Relaxed structures: Fm-3m Cs2TeBr6(100) on Fd-3m Co3O4(100)

1 cell of Cs2TeBr6(100) on 2 of Co3O4(100), with [011] along [001]; the film is strained by +4.3% and +4.3% in the plane and −4.2% along its normal. The learned potential PET-MAD placed the film on the substrate, for up to three pairs of terminations. DFT then relaxed up to 6 Å on each side of the interface, with the rest of the substrate held and the rest of the film rigid, and the same atoms of each slab alone.

The strained slab of Fm-3m Cs2TeBr6(100) alone (24 Br, 8 Cs and 4 Te atoms), relaxed in r2SCAN+rVV10:
36
Lattice="5.6737 5.6737 0 -5.6737 5.6737 0 0 0 34.56" pbc="T T F"
Br -3.143 5.251 6.667
Cs -0.31 2.421 7.186
Te -3.139 5.258 9.401
Br -3.153 7.983 9.448
Br -0.415 5.236 9.453
Br 2.55 8.206 9.46
Br -0.19 10.949 9.458
Br 2.532 5.259 11.962
Cs -0.301 8.097 12.008
Cs -0.301 2.426 12.112
Br -3.135 5.262 12.1
Br 2.523 2.526 14.673
Br -0.2 5.278 14.674
Te 2.534 5.26 14.673
Br 2.545 7.995 14.673
Br -0.407 10.922 14.672
Br -3.14 5.261 17.181
Cs -0.301 2.426 17.276
Cs -0.301 8.103 17.276
Br 2.535 5.261 17.375
Br -0.407 5.248 19.881
Te -3.139 5.26 19.882
Br -3.129 7.995 19.882
Br 2.523 8.2 19.882
Br -0.2 10.951 19.883
Cs -0.304 8.095 22.445
Cs -0.307 2.429 22.54
Br 2.525 5.26 22.456
Br -3.135 5.26 22.589
Br -0.192 5.277 25.109
Br 2.511 7.984 25.104
Br -3.121 8.208 25.1
Br -0.417 10.911 25.095
Te 2.532 5.26 25.156
Cs -0.307 8.098 27.373
Br 2.539 5.26 27.893
